Relaxed structures: amorphous SiO2/HfO2 with an oxide layer of 75% Gd and 25% La

Each slab has the added oxide between SiO2 below and HfO2 above. Learned potentials melted, quenched and relaxed it. DFT then relaxed only its middle, for up to 12 steps.

A slab (Gd6Hf24La2O108Si24), relaxed in r2SCAN:
164
Lattice="10.5 0 0 0 10.5 0 0 0 29" pbc="T T F"
O 8.038 7.598 5.05
O 1.297 8.131 5.136
O 9.515 9.741 5.073
O 1.598 0.231 5.3
O 1.614 5.299 5.253
O 8.597 4.931 5.436
O 2.584 2.646 5.549
O 6.602 9.758 5.529
Si 0.568 9.525 5.633
Si 8.099 9.102 5.68
O 4.185 0.449 6.011
O 0.085 3.268 6.048
Si 8.619 6.443 6.014
Si 1.216 6.733 5.976
Si 2.69 1.112 6.132
Si 1.607 3.85 6.057
O 10.165 6.702 6.415
Si 9.147 3.828 6.511
O 7.977 2.748 6.677
Si 5.559 10.349 6.669
O 2.138 6.81 7.311
O 8.351 9.051 7.292
O 0.426 9.484 7.259
O 6.371 1.012 7.416
O 7.773 6.522 7.387
O 2.039 4.202 7.576
O 2.243 1.185 7.702
O 9.152 0.88 7.877
Si 7.746 1.691 7.872
O 5.19 9.317 7.901
O 9.245 4.48 8.019
Si 9.56 9.828 8.047
Si 2.451 5.575 8.324
O 4.405 2.935 8.627
O 6.657 4.666 8.646
Si 8.066 5.465 8.567
O 4.051 5.562 8.569
Si 3.151 1.875 8.914
Si 5.098 4.392 9.103
O 7.461 2.033 9.448
Si 4.865 9.703 9.461
O 1.582 5.795 9.606
O 9.759 9.421 9.582
O 3.869 0.558 9.658
O 2.242 2.637 10.022
O 8.437 6.103 9.973
O 6.264 10.193 10.088
O 4.341 8.43 10.291
Si 7.057 0.97 10.657
O 5.178 4.304 10.732
O 10.037 3.056 10.864
Si 9.345 9.568 11.149
Si 1.083 3.079 11.204
Si 1.442 6.072 11.186
O 8.413 0.391 11.306
Si 8.969 6.684 11.427
O 0.077 6.862 11.369
O 8.476 8.242 11.547
O 6.263 1.834 11.736
O 2.602 7.037 11.711
O 1.463 4.58 11.804
Si 4.05 7.76 11.783
Gd 3.945 1.967 12.042
Gd 8.201 3.471 12.13
O 5.04 6.502 12.141
O 0.137 9.774 12.098
O 1.652 2.074 12.347
Si 5.108 4.885 12.298
O 8.617 5.597 12.533
O 3.884 3.989 12.903
O 4.108 8.93 12.871
O 6.274 4.367 13.292
Si 0.111 9.728 13.746
O 9.233 3.108 13.929
O 4.13 1.44 14.11
O 9.518 0.42 14.176
Gd 0.719 2.09 14.35
O 10.113 8.325 14.264
O 1.512 10.334 14.375
Gd 3.708 9.887 14.738
Gd 4.778 3.397 14.996
O 3.545 5.684 15.318
O 7.419 6.659 15.379
La 8.788 4.875 15.467
O 2.066 3.466 15.575
O 6.968 10.329 15.636
Hf 8.326 1.349 15.674
Gd 8.5 8.588 15.695
O 6.872 2.864 15.755
Si 2.194 5.068 15.925
O 0.765 5.843 15.929
O 10.005 2.565 16.29
O 4.636 8.902 16.512
La 5.554 6.624 16.694
O 9.602 10.46 16.759
O 4.746 4.309 17.266
O 9.568 7.651 17.418
O 2.078 1.153 17.506
O 4.875 1.408 17.477
Hf 5.964 10.084 17.508
O 7.402 4.739 17.601
O 2.22 4.908 17.616
O 7.069 8.38 17.633
O 7.491 1.303 17.67
Hf 0.915 2.974 17.699
O 1.715 8.343 17.797
Hf 6.225 3.017 17.901
Hf 0.648 10.169 18.011
O 10.16 4.551 18.127
Hf 0.611 6.493 18.08
O 10.4 1.652 18.787
O 4.354 6.622 18.791
O 4.491 9.892 19.041
Hf 3.494 1.264 19.055
Hf 8.431 8.146 19.149
Hf 3.583 4.725 19.154
Hf 3.222 8.279 19.198
Hf 8.61 0.994 19.288
Hf 8.5 4.954 19.251
O 4.737 3.043 19.445
O 9.764 9.74 19.386
O 2.151 3.056 19.474
O 7.575 3.005 19.617
O 9.781 6.571 19.588
O 7.224 9.99 19.644
O 2 6.502 19.679
O 7.246 6.503 19.692
O 2.044 10.117 19.669
O 3.197 1.262 21.295
O 8.448 1.262 21.299
O 3.195 4.762 21.297
O 8.447 4.761 21.301
O 3.198 8.262 21.294
O 8.449 8.261 21.299
O 0.669 1.262 21.488
O 5.92 1.262 21.492
O 0.667 4.763 21.492
O 5.918 4.76 21.491
O 0.669 8.262 21.491
O 5.922 8.261 21.491
Hf 1.783 3.013 21.778
Hf 7.035 3.012 21.784
Hf 1.783 6.513 21.778
Hf 7.034 6.51 21.782
Hf 1.785 10.012 21.776
Hf 7.036 10.011 21.781
Hf 4.448 1.26 22.881
Hf 9.7 1.26 22.882
Hf 4.447 4.759 22.882
Hf 9.698 4.761 22.885
Hf 4.448 8.26 22.878
Hf 9.698 8.261 22.884
O 0.346 3.01 23.305
O 3.152 3.013 23.253
O 5.594 3.011 23.308
O 8.404 3.013 23.259
O 0.345 6.512 23.306
O 3.151 6.516 23.252
O 5.593 6.509 23.304
O 8.402 6.513 23.258
O 0.346 10.012 23.304
O 3.153 10.015 23.251
O 5.594 10.01 23.304
O 8.403 10.014 23.256

A slab (Gd6Hf24La2O108Si24), relaxed in r2SCAN:
164
Lattice="10.5 0 0 0 10.5 0 0 0 29" pbc="T T F"
O 3.55 8.438 5.033
O 6.117 7.909 5.094
O 0.806 8.001 5.227
O 8.722 7.001 5.265
O 2.307 5.9 5.474
O 5.354 0.035 5.692
O 6.654 5.325 5.735
Si 2.321 7.546 5.655
Si 4.986 8.916 5.719
Si 7.18 6.887 5.825
O 6.625 2.439 6.096
Si 10.06 7.42 6.131
Si 6.469 0.862 6.617
O 7.717 10.283 6.561
O 0.992 3.598 6.668
Si 6.401 3.985 6.678
Si 1.484 5.181 6.722
O 0.138 6.085 6.892
O 4.889 4.062 7.247
O 9.618 8.591 7.183
O 7.299 7.582 7.311
O 2.421 7.739 7.27
O 4.834 8.659 7.326
Si 8.091 9.01 7.548
O 7.447 4.266 7.877
O 2.571 5.163 7.948
Si 1.266 2.675 8.003
O 0.709 1.144 8.115
Si 3.432 8.661 8.12
O 2.777 10.134 8.113
O 6.251 1.048 8.242
O 2.889 2.609 8.194
Si 3.678 4.028 8.314
O 7.901 9.557 9.043
Si 1.64 0.208 9.084
O 0.692 3.411 9.364
Si 7.607 4.703 9.392
Si 6.681 0.032 9.546
O 9.043 5.424 9.504
O 0.62 6.992 9.537
O 3.049 8.167 9.623
O 4.138 4.503 9.78
O 6.449 5.725 9.809
O 0.752 9.523 9.762
O 5.481 9.537 10.021
Si 1.546 8.125 10.24
O 2.34 0.959 10.344
O 7.505 3.384 10.328
Si 10.002 6.274 10.457
Si 5.105 5.484 10.688
O 7.384 0.673 10.891
Si 0.548 3.618 10.958
O 4.692 7.023 10.987
O 0.459 5.202 11.34
Si 5.281 8.499 11.334
O 9.722 2.94 11.546
O 9.331 7.232 11.547
O 1.8 2.982 11.821
Si 8.201 3.497 11.802
O 1.378 8.074 11.822
Si 1.952 1.303 11.889
Gd 9.766 9.437 12.037
O 5.202 4.703 12.063
O 6.656 8.355 12.145
O 4.12 9.262 12.208
O 8.118 4.963 12.334
O 0.667 0.552 12.373
Si 7.218 0.906 12.523
O 5.668 0.821 12.847
O 3.224 1.206 12.914
O 7.598 2.456 12.896
Si 4.333 10.484 13.229
Gd 3.606 3.984 13.291
O 8.245 0.032 13.397
Gd 0.603 6.574 13.372
Gd 7.436 6.695 13.406
O 2.246 5.383 13.89
O 9.946 8.484 13.976
O 5.656 5.936 14.504
O 9.321 5.718 14.589
O 4.406 10.14 14.765
O 4.647 3.559 15.268
La 8.956 9.589 15.647
Si 5.525 4.892 15.681
La 8.637 2.642 15.84
O 7.614 7.594 15.833
Gd 4.376 1.347 16.091
O 7.01 4.338 16.238
O 2.327 0.998 16.303
O 6.962 1.059 16.387
Hf 9.019 6.171 16.419
O 10.081 1.035 16.535
O 10.319 7.587 16.903
O 10.067 4.505 17.088
O 5.103 5.595 17.145
Gd 6.03 7.927 17.464
Hf 1.207 0.897 17.837
O 5.012 10.037 17.829
O 5.205 2.544 18.105
O 7.633 6.08 18.138
O 2.356 9.513 18.13
O 2.439 2.816 18.159
O 7.764 2.754 18.239
O 7.613 9.506 18.155
Hf 6.308 4.31 18.344
O 1.945 6.117 18.349
Hf 6.54 0.847 18.366
Hf 1.016 4.22 18.515
Hf 1.032 8.056 18.485
O 10.432 9.876 18.708
O 0.089 2.325 18.931
O 4.636 7.729 19.263
Hf 3.764 9.711 19.578
Hf 3.734 2.583 19.693
O 4.754 4.553 19.65
Hf 3.455 6.154 19.747
O 10.001 7.626 19.732
Hf 8.805 9.414 19.743
Hf 8.941 2.813 19.817
O 10 4.627 19.833
Hf 8.66 6.165 19.853
O 2.426 0.882 20.046
O 4.999 0.866 19.954
O 7.926 0.861 20.081
O 7.454 4.387 20.203
O 2.266 7.907 20.24
O 2.273 4.337 20.253
O 7.524 7.854 20.282
O 3.465 2.631 21.86
O 8.714 2.628 21.859
O 3.466 6.12 21.859
O 8.714 6.125 21.858
O 3.468 9.62 21.854
O 8.72 9.622 21.858
O 0.935 2.623 22.049
O 0.936 6.122 22.05
O 6.191 9.622 22.047
O 6.185 2.625 22.053
O 6.186 6.123 22.055
O 0.94 9.623 22.057
Hf 2.052 0.875 22.339
Hf 7.303 0.875 22.335
Hf 2.055 4.374 22.341
Hf 7.304 4.374 22.341
Hf 2.055 7.872 22.337
Hf 7.307 7.872 22.34
Hf 4.717 2.623 23.446
Hf 9.966 2.624 23.444
Hf 4.717 6.121 23.447
Hf 9.968 6.123 23.444
Hf 4.72 9.621 23.439
Hf 9.967 9.622 23.446
O 3.42 0.876 23.81
O 8.668 0.877 23.811
O 3.421 4.38 23.82
O 8.672 4.38 23.817
O 3.424 7.874 23.809
O 8.674 7.875 23.816
O 0.611 0.875 23.868
O 5.862 0.87 23.86
O 0.615 4.371 23.867
O 5.866 4.37 23.871
O 0.617 7.871 23.867
O 5.867 7.875 23.867

A slab (Gd6Hf24La2O108Si24), relaxed in r2SCAN:
164
Lattice="10.5 0 0 0 10.5 0 0 0 29" pbc="T T F"
O 10.174 3.996 5.17
O 0.719 6.55 5.238
O 10.313 9.225 5.331
O 7.575 3.194 5.472
O 2.319 4.42 5.548
O 6.128 1.006 5.648
O 9.475 1.37 5.561
O 4.923 3.544 5.823
Si 0.816 5 5.802
Si 9.132 2.937 5.878
Si 0.765 8.012 5.941
O 2.261 8.677 6.002
Si 6.217 2.586 6.149
O 4.152 6.164 6.091
Si 10.264 0.127 6.215
O 5.412 8.695 6.225
Si 3.755 4.588 6.321
O 3.888 0.28 6.401
O 1.303 0.606 6.431
Si 5.433 10.312 6.542
Si 2.505 10.096 6.804
Si 4.936 7.294 6.967
O 0.504 5.069 7.4
O 6.242 6.45 7.414
O 9.269 3.171 7.483
O 0.287 7.834 7.486
O 9.679 10.195 7.678
O 6.409 2.52 7.774
O 8.171 8.088 7.835
O 3.454 4.271 7.885
O 6.099 10.469 8.025
Si 9.619 8.668 8.236
Si 9.75 4.507 8.268
O 4.032 7.667 8.271
O 8.523 5.543 8.394
Si 7.463 6.754 8.407
O 2.544 9.824 8.396
Si 6.594 1.3 8.835
Si 3.314 8.729 9.262
O 8.056 1.103 9.376
Si 3.105 4.255 9.444
O 10.226 4.023 9.731
O 2.175 2.997 9.768
O 2.297 5.622 9.759
O 9.671 8.729 9.823
O 6.763 6.907 9.856
O 5.729 1.546 10.225
O 2.199 8.153 10.28
O 4.399 9.403 10.283
O 4.385 4.218 10.49
Si 0.744 3.053 10.584
Gd 9.267 0.153 10.815
O 0.297 1.555 10.778
Si 1.766 6.681 10.819
O 0.16 6.668 11.031
Si 6.744 6.924 11.442
Si 6.3 1.505 11.75
Si 4.933 9.366 11.778
O 6.228 8.398 11.931
O 0.995 3.784 12.017
Si 5.032 4.306 11.959
O 8.212 6.794 12.042
O 5.879 5.697 12.053
Si 9.703 7.355 12.133
O 7.7 0.96 12.258
O 2.419 6.593 12.285
O 5.978 3.007 12.375
O 5.259 0.357 12.451
O 9.9 8.921 12.543
O 3.952 8.885 12.963
O 4.041 4.271 13.261
La 1.707 9.034 13.262
O 1.458 0.812 13.432
Gd 1.876 4.86 13.522
O 10.2 6.598 13.534
Si 0.815 1.759 14.549
O 9.72 2.115 14.501
Gd 5.033 9.883 14.716
O 1.78 6.971 14.859
O 1.746 2.999 15.074
Si 0.138 6.818 15.083
Gd 4.837 3.491 15.247
O 2.985 9.412 15.47
La 9.004 10.392 15.512
Gd 8.626 3.684 15.651
O 10.416 5.299 15.65
O 4.479 1.328 15.797
O 5.231 7.935 15.797
O 10.191 8.209 15.766
O 0.794 0.722 15.885
O 3.381 5.051 15.909
Hf 3.432 7.057 16.027
O 7.245 1.964 16.072
O 6.558 4.713 16.112
O 6.761 9.902 16.333
Hf 2.653 0.608 16.611
Gd 1.35 4.242 17.13
Hf 6.171 1.118 17.502
O 9.829 3.238 17.456
O 2.212 7.204 17.558
Hf 5.894 8.44 17.724
O 9.6 9.854 17.732
O 4.452 10.096 17.723
O 2.593 2.363 17.812
O 4.631 6.616 17.814
O 5.245 3.127 17.866
Hf 6.069 5.096 18.008
O 10.21 6.605 18.017
Hf 0.569 8.407 18.192
O 1.863 10.134 18.17
O 7.184 6.973 18.273
O 7.66 1.651 18.811
O 6.829 9.832 18.842
O 7.72 4.589 18.95
O 2.421 4.763 19.041
Hf 3.734 3.129 19.267
Hf 9.077 3.055 19.285
Hf 8.857 6.368 19.346
Hf 3.226 6.581 19.36
Hf 8.659 10.32 19.388
Hf 3.386 9.865 19.458
O 4.66 8.292 19.739
O 4.377 1.249 19.834
O 4.839 4.894 19.808
O 2.012 8.216 19.772
O 9.692 8.373 19.824
O 9.979 1.323 19.904
O 10.02 4.774 19.932
O 3.497 3.073 21.489
O 8.748 3.075 21.493
O 3.489 6.559 21.492
O 8.739 6.559 21.493
O 3.496 10.063 21.491
O 8.748 10.063 21.491
O 0.771 3.065 21.683
O 6.022 3.068 21.686
O 0.765 6.562 21.688
O 6.015 6.567 21.692
O 0.772 10.06 21.68
O 6.018 10.064 21.687
Hf 4.907 1.318 21.975
Hf 10.158 1.312 21.974
Hf 4.901 4.816 21.978
Hf 10.148 4.812 21.979
Hf 4.901 8.315 21.979
Hf 10.153 8.311 21.976
Hf 2.239 3.064 23.071
Hf 7.49 3.068 23.076
Hf 2.234 6.56 23.075
Hf 7.485 6.565 23.079
Hf 2.238 10.06 23.071
Hf 7.488 10.065 23.073
O 3.53 1.316 23.44
O 8.781 1.317 23.44
O 3.525 4.814 23.449
O 3.526 8.313 23.446
O 8.778 8.313 23.444
O 1.091 1.31 23.498
O 6.341 1.316 23.501
O 1.084 4.811 23.505
O 6.334 4.816 23.508
O 8.775 4.816 23.454
O 1.087 8.313 23.504
O 6.337 8.319 23.509

A slab (Gd6Hf24La2O108Si24), relaxed in r2SCAN:
164
Lattice="10.5 0 0 0 10.5 0 0 0 30" pbc="T T F"
O 3.506 0.895 5.45
O 6.03 0.002 5.578
O 0.724 1.404 5.601
O 8.492 1.073 5.678
O 3.828 8.836 5.889
Si 4.524 10.298 6.114
Si 2.151 1.126 6.333
Si 7.138 0.727 6.523
Si 9.848 1.529 6.458
O 7.426 4.479 6.507
O 1.508 7.546 6.451
O 4.62 3.964 6.563
O 1.972 4.996 6.66
O 9.909 5.659 6.741
O 9.697 3.078 6.864
Si 2.565 8.672 6.934
O 6.497 2.115 7.094
Si 0.924 6.165 7.125
O 1.912 10.171 7.055
O 2.488 2.455 7.229
Si 6.124 3.7 7.166
Si 3.104 3.962 7.23
Si 8.919 4.444 7.213
O 7.571 10.186 7.707
O 4.598 0.019 7.752
O 9.974 0.565 7.771
O 3.237 8.404 8.408
Si 8.942 10.105 8.589
O 6.092 4.233 8.709
O 3.309 4.565 8.695
O 0.801 6.593 8.694
O 8.658 4.427 8.831
O 9.435 8.549 8.823
Si 4.135 9.627 9.036
O 8.047 6.569 9.424
Si 9.573 7.11 9.492
Si 7.358 4.967 9.648
O 5.429 9.378 9.947
O 8.598 0.238 10.015
O 2.603 2.305 10.04
O 2.958 10.259 9.976
Si 3.299 3.74 10.163
O 0.535 0.955 10.323
Gd 2.246 6.846 10.514
Si 2.093 0.936 10.727
O 4.756 3.393 10.781
O 2.39 4.77 10.999
O 10.293 7.024 10.969
Si 9.68 0.615 11.171
O 7.207 4.822 11.19
Si 5.515 9.781 11.566
O 5.146 0.86 11.725
O 10.146 9.693 11.863
Si 4.967 2.471 12.129
O 4.454 8.702 12.134
O 9.145 1.647 12.222
O 6.955 9.415 12.21
O 2.239 0.715 12.317
O 2.811 6.783 12.504
Si 9.88 6.79 12.642
O 8.31 7.235 12.931
O 3.649 2.804 13.033
O 10.246 5.316 12.994
O 6.161 2.911 13.109
Si 4.168 7.44 13.162
O 5.302 6.329 13.288
Si 10.33 9.425 13.447
Gd 7.049 4.909 13.468
O 0.282 7.872 13.479
Si 7.576 8.642 13.514
La 1.984 4.56 13.559
Si 1.866 1.152 13.882
O 0.94 2.49 13.921
O 8.824 9.6 14.085
O 0.681 0.012 14.237
Gd 9.214 1.916 14.393
O 3.586 8.141 14.461
O 6.64 8.429 14.751
O 8.472 3.844 14.92
O 2.971 1.042 15.027
Gd 4.771 2.561 15.128
O 3.031 4.264 15.565
O 6.952 1.539 15.65
O 6.065 4.312 15.761
Si 3.649 8.623 15.969
O 4.617 9.899 16.219
O 2.19 9.182 16.477
Gd 6.741 9.871 16.541
O 9.343 2.058 16.745
Hf 7.591 3.204 16.702
O 3.927 7.337 16.913
O 1.823 2.296 17.137
O 4.628 1.896 17.222
Hf 2.968 0.588 17.333
Gd 5.688 6.021 17.283
Hf 2.293 4.282 17.408
O 1.563 6.12 17.539
O 6.896 7.805 17.614
O 7.388 4.706 18.091
Hf 0.095 2.057 18.227
Hf 2.159 7.91 18.23
O 1.086 0.266 18.441
O 4.057 4.431 18.439
O 0.486 3.959 18.463
O 3.586 9.456 18.575
O 7.076 2.231 18.688
O 7.27 10.018 18.716
Hf 5.097 2.533 19.108
O 0.394 8.195 19.127
O 3.385 1.433 19.317
Hf 7.107 8.095 19.578
O 5.785 6.419 19.66
O 9.58 1.208 19.799
O 2.793 6.923 19.836
La 0.285 5.736 19.997
O 8.448 6.647 19.971
Hf 7.413 4.96 20.113
Hf 0.264 9.934 20.108
Hf 7.613 0.713 20.197
Hf 3.889 5.417 20.322
Hf 4.008 10.287 20.308
O 5.622 1.163 20.475
O 5.56 3.982 20.636
O 9.044 4.061 20.712
O 2.28 4.304 20.675
O 5.648 9.062 20.711
O 8.828 9.363 20.677
O 2.126 9.544 20.793
O 0.362 0.044 22.35
O 0.363 5.292 22.346
O 3.848 5.293 22.346
O 7.353 5.292 22.342
O 3.857 0.042 22.354
O 7.36 0.043 22.355
O 0.362 2.766 22.548
O 3.86 2.766 22.546
O 7.364 2.767 22.544
O 0.356 8.018 22.541
O 3.856 8.017 22.547
O 7.357 8.016 22.538
Hf 2.111 3.883 22.834
Hf 5.61 3.882 22.828
Hf 9.114 3.881 22.831
Hf 2.106 9.134 22.834
Hf 5.607 9.134 22.838
Hf 9.108 9.134 22.834
Hf 0.362 1.295 23.938
Hf 3.861 1.297 23.937
Hf 7.363 1.299 23.937
Hf 0.356 6.548 23.931
Hf 3.853 6.544 23.931
Hf 7.355 6.547 23.927
O 2.109 0.003 24.309
O 5.61 0.004 24.311
O 9.115 0.003 24.307
O 2.107 5.254 24.308
O 5.603 5.253 24.297
O 9.107 5.256 24.298
O 2.113 2.446 24.364
O 5.614 2.446 24.357
O 9.111 2.447 24.364
O 2.103 7.696 24.361
O 5.608 7.694 24.359
O 9.104 7.696 24.358

A slab (Gd6Hf24La2O108Si24), relaxed in r2SCAN:
164
Lattice="10.5 0 0 0 10.5 0 0 0 29" pbc="T T F"
O 3.889 1.062 5.143
O 4.682 3.587 5.059
O 5.248 6.187 5.137
O 7.399 4.626 5.171
O 4.439 8.883 5.233
O 2.062 2.992 5.496
O 0.279 1.008 5.576
Si 5.783 4.693 5.554
O 9.86 3.636 5.747
Si 3.622 2.554 5.782
O 8.658 9.953 5.832
O 9.553 6.292 5.905
Si 5.192 7.603 5.931
Si 4.602 10.347 5.941
O 6.201 0.14 6.108
Si 0.587 2.57 6.068
Si 8.778 4.847 6.072
O 6.732 8.081 6.208
O 0.325 8.695 6.343
Si 10.162 10.208 6.373
Si 7.301 9.563 6.611
Si 10.303 7.266 6.997
O 5.727 4.439 7.147
O 4.367 7.405 7.302
O 3.867 2.398 7.402
O 4.069 10.345 7.486
O 8.222 4.952 7.618
O 1.017 6.368 7.613
O 0.714 2.523 7.683
O 10.142 0.188 7.927
O 9.318 7.638 8.241
O 7.586 9.566 8.213
Si 6.739 4.906 8.305
Si 4.22 1.172 8.428
Si 10.347 1.604 8.694
Si 4.479 6.776 8.775
O 5.987 6.188 8.936
O 8.873 2.236 8.976
O 3.19 5.757 8.994
Si 1.593 6.207 9.144
Si 8.547 8.682 9.178
O 5.611 1.157 9.273
O 3.02 1.098 9.496
O 6.897 3.898 9.538
O 0.578 5.29 10.011
O 1.736 7.594 10.006
O 4.354 7.822 9.992
O 0.633 1.761 10.099
Si 8.078 2.985 10.161
O 9.197 9.8 10.208
Si 2.183 2.073 10.501
O 2.917 3.463 10.529
O 7.851 7.879 10.453
Si 6.096 0.926 10.822
Si 3.022 8.03 10.92
O 9.003 3.929 11.105
O 7.283 1.981 11.15
O 2.935 9.598 11.178
O 6.691 9.995 11.229
Si 8.14 9.258 11.38
Si 10.37 4.89 11.46
O 4.807 1.069 11.8
Gd 3.571 4.874 12.04
Si 3.441 0.258 12.148
O 2.28 1.407 12.065
O 0.938 4.012 12.279
O 9.641 6.019 12.336
O 3.175 7.176 12.295
O 5.566 4.381 12.75
O 8.743 9.269 12.82
Gd 7.572 5.246 12.875
O 3.619 10.061 13.578
O 3.194 4.216 14.03
La 1.486 2.803 14.172
O 7.446 7.048 14.226
O 0.973 7.401 14.538
Gd 3.236 7.864 14.631
Gd 9.364 8.271 14.556
O 7.56 4.173 14.766
Gd 5.15 3.796 14.944
O 4.921 6.276 14.948
O 5.54 8.773 14.941
Hf 4.673 0.115 15.242
O 0.571 4.737 15.224
Si 6.17 7.288 15.205
O 3.515 1.849 15.329
Si 0.885 6.24 15.682
O 6.123 1.433 15.84
O 9.489 9.976 15.854
O 0.079 2.219 16.205
Gd 9.097 4.067 16.235
O 3.275 9.693 16.189
O 2.286 6.573 16.496
O 9.966 6.572 16.511
O 6.69 7.139 16.727
Hf 9.626 0.785 17.217
La 2.75 1.395 17.499
O 4.934 3.192 17.619
O 8.242 2.533 17.661
Hf 6.376 1.655 17.803
O 0.831 0.125 18.104
O 7.839 0.065 18.107
O 4.797 0.369 18.139
O 8.184 5.11 18.181
O 0.997 5.088 18.254
O 4.582 5.796 18.387
Hf 2.66 6.532 18.518
Hf 9.851 6.392 18.566
Hf 6.55 6.579 18.587
O 0.805 7.638 19.04
O 8.392 7.633 19.047
O 3.152 8.351 19.117
O 2.829 2.949 19.358
O 6.024 8.265 19.444
Hf 4.67 4.002 19.474
O 9.984 2.745 19.633
O 6.4 2.788 19.632
Hf 8.201 3.704 19.701
Hf 1.171 9.489 19.704
Hf 7.885 9.456 19.738
Hf 4.581 9.651 19.717
Hf 1.107 3.861 19.828
O 2.785 0.122 20.219
O 6.394 5.259 20.178
O 2.746 5.374 20.213
O 9.785 10.146 20.204
O 6.322 0.117 20.317
O 9.796 5.252 20.256
O 1.062 4.079 21.857
O 4.561 4.079 21.856
O 8.056 4.081 21.859
O 1.071 9.329 21.853
O 4.572 9.329 21.857
O 8.067 9.331 21.854
O 1.064 1.358 22.047
O 4.565 1.357 22.053
O 8.064 1.361 22.05
O 1.065 6.608 22.051
O 4.567 6.608 22.053
O 8.066 6.608 22.052
Hf 2.814 0.244 22.337
Hf 6.315 0.244 22.34
Hf 9.814 0.246 22.332
Hf 2.815 5.495 22.337
Hf 6.314 5.493 22.341
Hf 9.814 5.495 22.339
Hf 1.062 2.83 23.44
Hf 4.561 2.832 23.442
Hf 8.061 2.831 23.443
Hf 1.068 8.082 23.439
Hf 4.569 8.082 23.443
Hf 8.068 8.082 23.44
O 2.81 4.129 23.814
O 6.305 4.126 23.817
O 9.807 4.126 23.813
O 2.819 9.38 23.814
O 6.32 9.378 23.816
O 9.817 9.377 23.806
O 2.809 1.687 23.862
O 6.313 1.684 23.867
O 9.814 1.683 23.863
O 2.817 6.938 23.862
O 6.319 6.934 23.868
O 9.819 6.936 23.867

A slab (Gd6Hf24La2O108Si24), relaxed in r2SCAN:
164
Lattice="10.5 0 0 0 10.5 0 0 0 29" pbc="T T F"
O 6.951 3.549 5.114
O 6.337 0.711 5.184
O 8.089 6.135 5.44
O 4.456 2.57 5.485
O 9.718 8.455 5.497
Si 6.037 2.273 5.626
O 1.895 8.942 5.648
O 7.079 8.586 5.666
O 0.237 0.528 5.791
Si 8.378 7.651 6.032
O 2.039 2.406 6.121
Si 7.242 4.876 6.087
Si 0.393 9.435 6.09
Si 6.135 9.835 6.106
O 3.613 6.975 6.176
O 4.548 9.423 6.156
O 5.799 5.492 6.48
Si 3.227 8.515 6.503
O 9.952 2.892 6.612
Si 0.662 1.818 6.697
Si 3.451 2.865 6.74
O 3.433 4.455 7.023
Si 4.321 5.8 7.046
O 6.229 2.314 7.223
O 8.01 4.345 7.431
O 8.595 7.397 7.619
O 6.647 10.227 7.603
O 0.296 9.447 7.703
Si 8.977 3.139 7.895
O 2.76 8.645 8.077
Si 6.831 1.205 8.224
O 3.767 2.085 8.158
O 0.946 1.65 8.308
O 8.358 1.677 8.326
O 4.397 6.359 8.543
Si 1.286 8.733 8.765
O 0.512 7.299 8.941
Si 9.352 7.296 9.065
O 9.892 3.408 9.181
Si 4.344 1.597 9.572
O 5.988 1.59 9.572
Si 0.498 2.329 9.701
O 8.963 5.939 9.847
O 3.962 0.067 9.911
O 8.78 8.49 9.998
O 6.188 9.058 10.113
O 1.314 9.548 10.143
Si 4.303 6.434 10.153
O 1.527 3.393 10.364
O 3.257 5.305 10.642
O 3.833 7.944 10.566
O 4.011 2.686 10.697
Si 4.689 9.32 10.674
O 7.967 0.42 10.757
Si 7.679 9.371 10.779
O 5.698 6.136 10.898
O 0.254 1.303 10.971
Si 2.904 3.805 11.117
Si 9.003 5.341 11.348
O 8.829 3.758 11.361
Si 0.846 10.238 11.572
Gd 7.324 2.258 11.747
O 10.329 5.614 12.248
O 7.815 6.021 12.279
O 4.866 9.754 12.252
Si 6.218 5.617 12.364
O 7.42 8.944 12.386
O 10.308 9.304 12.362
O 2.085 0.127 12.525
O 5.96 4.017 12.505
O 2.596 3.7 12.673
Gd 0.218 3.328 12.772
Si 6.26 9.806 13.164
O 6.603 0.866 13.403
O 8.755 2.348 13.53
O 5.444 6.278 13.627
La 9.625 7.433 13.71
La 4.234 4.114 14.403
Gd 3.182 10.084 14.364
O 5.819 9.198 14.543
O 0.724 2.731 14.78
Hf 7.689 1.768 15.054
O 2.095 5.087 15.05
O 7.622 6.975 15.167
O 3.663 8.107 15.335
O 3.906 1.428 15.362
O 9.684 5.452 15.386
O 0.854 7.599 15.383
O 6.02 2.84 15.499
Hf 5.664 7.418 15.471
O 8.771 0.142 15.608
O 1.328 10.299 15.657
Hf 0.06 1.308 16.029
Hf 0.586 4.269 16.211
O 4.554 5.813 16.166
Hf 2.672 6.576 16.247
O 8.961 2.774 16.314
Si 5.133 1.721 16.381
O 6.251 0.515 16.576
Hf 8.499 6.213 16.826
Hf 0.574 8.846 16.868
O 9.222 8.106 17.304
O 6.538 8.175 17.299
O 0.889 2.505 17.353
Hf 8.013 9.967 17.49
O 7.214 4.877 17.632
O 1.828 5.201 17.582
O 10.159 0.007 17.747
O 2.135 8.047 17.692
O 4.783 2.36 17.825
O 9.836 4.983 17.921
O 7.935 1.334 18.253
Hf 8.405 3.275 18.376
O 4.437 6.872 19.062
Gd 5.573 4.885 19.233
Gd 5.835 1.071 19.293
Gd 0.787 1.331 19.333
Hf 6.03 8.117 19.308
O 4.546 9.519 19.339
Hf 0.893 4.696 19.408
Hf 2.926 8.244 19.519
O 7.289 9.734 19.482
O 9.893 3.134 19.625
O 6.92 3.122 19.816
O 2.027 3.15 19.893
O 7.009 6.47 19.898
O 1.907 9.936 19.895
O 1.845 6.468 19.965
O 0.582 1.244 21.54
O 5.831 1.244 21.547
O 0.582 4.745 21.541
O 5.832 4.744 21.547
O 0.583 8.243 21.542
O 5.833 8.243 21.547
O 3.11 1.239 21.742
O 8.358 1.239 21.742
O 3.11 4.739 21.741
O 8.358 4.74 21.742
O 3.111 8.239 21.739
O 8.36 8.238 21.743
Hf 1.997 2.989 22.025
Hf 7.246 2.989 22.031
Hf 1.997 6.489 22.025
Hf 7.246 6.489 22.031
Hf 1.998 9.989 22.026
Hf 7.247 9.988 22.031
Hf 4.583 1.238 23.132
Hf 9.835 1.238 23.126
Hf 4.582 4.738 23.131
Hf 9.834 4.739 23.127
Hf 4.582 8.238 23.13
Hf 9.835 8.237 23.129
O 0.629 2.99 23.497
O 5.878 2.991 23.505
O 0.63 6.492 23.499
O 5.878 6.492 23.505
O 0.629 9.993 23.499
O 5.878 9.991 23.503
O 3.437 2.99 23.553
O 8.689 2.989 23.553
O 3.437 6.489 23.552
O 8.689 6.488 23.555
O 3.438 9.989 23.553
O 8.69 9.989 23.554
